Relaxed surfaces of HgSeBi (P-3m1)

Miller indices refer to the conventional cell with roughly a = 4.4 Å, c = 10.5 Å. A slab's termination, or an adsorbate's site, needn't be the most stable one. Unless it was free, the lattice is the bulk crystal's, which may come from another functional.

A (0001) slab (2 Bi, 2 Hg and 2 Se atoms), relaxed in r2SCAN+rVV10 with the first 2 atoms held:
6
Lattice="4.3896 0 0 -2.1948 3.8015 0 0 0 23.007" pbc="T T F"
Se 0 2.534 11.974
Hg 2.195 1.267 12.654
Bi 0 2.534 7.214
Bi 2.195 1.267 8.893
Hg 0 2.534 15.13
Se 2.195 1.267 15.752

A (0001) slab (2 Bi, 2 Hg and 2 Se atoms), relaxed in r2SCAN+rVV10:
6
Lattice="4.3896 0 0 -2.1948 3.8015 0 0 0 23.6347" pbc="T T F"
Hg 0 2.534 7.404
Se 2.195 1.267 7.769
Bi 0 2.534 10.986
Bi 2.195 1.267 12.648
Se 0 2.534 15.865
Hg 2.195 1.267 16.23
